Relaxed structures: P63/mmc Co(10-10) on P4/nmm BiOBr(001)

5 cells of Co(10-10) on 3 of BiOBr(001), with [0001] along [100]; the film is strained by −1.9% and −4.5% in the plane and +3.5% along its normal. The learned potential PET-MAD placed the film on the substrate, for up to three pairs of terminations. DFT then relaxed up to 6 Å on each side of the interface, with the rest of the substrate held and the rest of the film rigid, and the same atoms of each slab alone.

The interface (Bi18Br18Co60O18), relaxed in r2SCAN+rVV10:
114
Lattice="3.9257 0 0 0 11.7771 0 0 0 50.4" pbc="T T F"
Br 1.959 0.004 7.193
Br 1.959 3.93 7.193
Br 1.959 7.856 7.193
Bi 3.92 1.962 8.786
Bi 3.92 5.888 8.786
Bi 3.92 9.814 8.786
O 3.923 0.003 10.027
O 1.96 1.964 10.027
O 3.923 3.929 10.027
O 1.96 5.89 10.027
O 3.923 7.854 10.027
O 1.96 9.815 10.027
Bi 1.96 0.003 11.273
Bi 1.96 3.929 11.273
Bi 1.96 7.854 11.273
Br 0 1.963 12.814
Br 0 5.889 12.814
Br 0 9.814 12.814
Br 1.963 0 15.367
Br 1.963 3.926 15.367
Br 1.963 7.851 15.367
Bi 0 1.963 16.915
Bi 0 5.889 16.915
Bi 0 9.814 16.915
O 0 0 18.163
O 1.963 1.963 18.163
O 0 3.926 18.163
O 1.963 5.889 18.163
O 0 7.851 18.163
O 1.963 9.814 18.163
Bi 1.963 0 19.412
Bi 1.963 3.926 19.412
Bi 1.963 7.851 19.412
Br 0 1.963 20.96
Br 0 5.889 20.96
Br 0 9.814 20.96
Br 1.963 0 23.513
Br 1.963 3.926 23.513
Br 1.963 7.851 23.513
Bi 0.001 1.962 24.995
Bi 0.002 5.892 24.995
Bi 0.001 9.815 25
O 1.964 1.954 26.25
O 0.003 3.927 26.246
O 1.965 5.9 26.25
O 0.002 7.858 26.26
O 1.964 9.815 26.255
O 0.002 11.772 26.259
Bi 1.965 0.006 27.46
Bi 1.965 3.927 27.456
Bi 1.965 7.848 27.46
Br 0.003 1.966 29.011
Br 0.003 5.887 29.016
Br 0.006 9.819 29.119
Co 0.031 1.594 31.461
Co 0.031 3.951 31.53
Co 0.03 6.309 31.461
Co 0.029 8.658 31.456
Co 0.03 11.021 31.457
Co 1.992 0.414 32.221
Co 1.992 2.775 32.223
Co 1.992 5.128 32.224
Co 1.992 7.488 32.222
Co 1.992 9.84 32.228
Co 0.03 0.42 33.62
Co 0.03 2.767 33.614
Co 0.03 5.136 33.613
Co 0.03 7.483 33.622
Co 0.03 9.84 33.585
Co 1.993 1.594 34.414
Co 1.993 3.951 34.403
Co 1.993 6.308 34.415
Co 1.993 8.664 34.409
Co 1.993 11.017 34.408
Co 0.03 1.595 35.812
Co 0.03 3.952 35.806
Co 0.03 6.308 35.813
Co 0.03 8.664 35.805
Co 0.03 11.017 35.804
Co 1.993 0.417 36.601
Co 1.993 2.775 36.602
Co 1.993 5.128 36.602
Co 1.993 7.486 36.601
Co 1.993 9.84 36.604
Co 0.03 0.418 38.022
Co 0.03 2.774 38.022
Co 0.03 5.129 38.022
Co 0.03 7.485 38.022
Co 0.03 9.84 38.022
Co 1.993 1.596 38.759
Co 1.993 3.951 38.759
Co 1.993 6.307 38.759
Co 1.993 8.662 38.759
Co 1.993 11.018 38.759
Co 0.03 1.596 40.233
Co 0.03 3.951 40.233
Co 0.03 6.307 40.233
Co 0.03 8.662 40.233
Co 0.03 11.018 40.233
Co 1.993 0.418 40.97
Co 1.993 2.774 40.97
Co 1.993 5.129 40.97
Co 1.993 7.485 40.97
Co 1.993 9.84 40.97
Co 0.03 0.418 42.444
Co 0.03 2.774 42.444
Co 0.03 5.129 42.444
Co 0.03 7.485 42.444
Co 0.03 9.84 42.444
Co 1.993 1.596 43.181
Co 1.993 3.951 43.181
Co 1.993 6.307 43.181
Co 1.993 8.662 43.181
Co 1.993 11.018 43.181

The strained slab of P63/mmc Co(10-10) alone (Co60), relaxed in r2SCAN+rVV10:
60
Lattice="3.9257 0 0 0 11.7771 0 0 0 25.6" pbc="T T F"
Co 0.03 1.596 6.97
Co 0.03 3.952 6.97
Co 0.03 6.307 6.97
Co 0.03 8.662 6.97
Co 0.03 11.018 6.97
Co 1.993 0.418 7.688
Co 1.993 2.774 7.688
Co 1.993 5.129 7.688
Co 1.993 7.485 7.688
Co 1.993 9.84 7.688
Co 0.03 0.418 9.104
Co 0.03 2.774 9.104
Co 0.03 5.129 9.104
Co 0.03 7.485 9.104
Co 0.03 9.84 9.104
Co 1.993 1.596 9.911
Co 1.993 3.952 9.911
Co 1.993 6.307 9.911
Co 1.993 8.662 9.911
Co 1.993 11.018 9.911
Co 0.03 1.596 11.318
Co 0.03 3.952 11.318
Co 0.03 6.307 11.318
Co 0.03 8.662 11.318
Co 0.03 11.018 11.318
Co 1.993 0.418 12.114
Co 1.993 2.774 12.114
Co 1.993 5.129 12.114
Co 1.993 7.485 12.114
Co 1.993 9.84 12.114
Co 0.03 0.418 13.537
Co 0.03 2.774 13.537
Co 0.03 5.129 13.537
Co 0.03 7.485 13.537
Co 0.03 9.84 13.537
Co 1.993 1.596 14.274
Co 1.993 3.952 14.274
Co 1.993 6.307 14.274
Co 1.993 8.662 14.274
Co 1.993 11.018 14.274
Co 0.03 1.596 15.748
Co 0.03 3.952 15.748
Co 0.03 6.307 15.748
Co 0.03 8.662 15.748
Co 0.03 11.018 15.748
Co 1.993 0.418 16.485
Co 1.993 2.774 16.485
Co 1.993 5.129 16.485
Co 1.993 7.485 16.485
Co 1.993 9.84 16.485
Co 0.03 0.418 17.959
Co 0.03 2.774 17.959
Co 0.03 5.129 17.959
Co 0.03 7.485 17.959
Co 0.03 9.84 17.959
Co 1.993 1.596 18.697
Co 1.993 3.952 18.697
Co 1.993 6.307 18.697
Co 1.993 8.662 18.697
Co 1.993 11.018 18.697
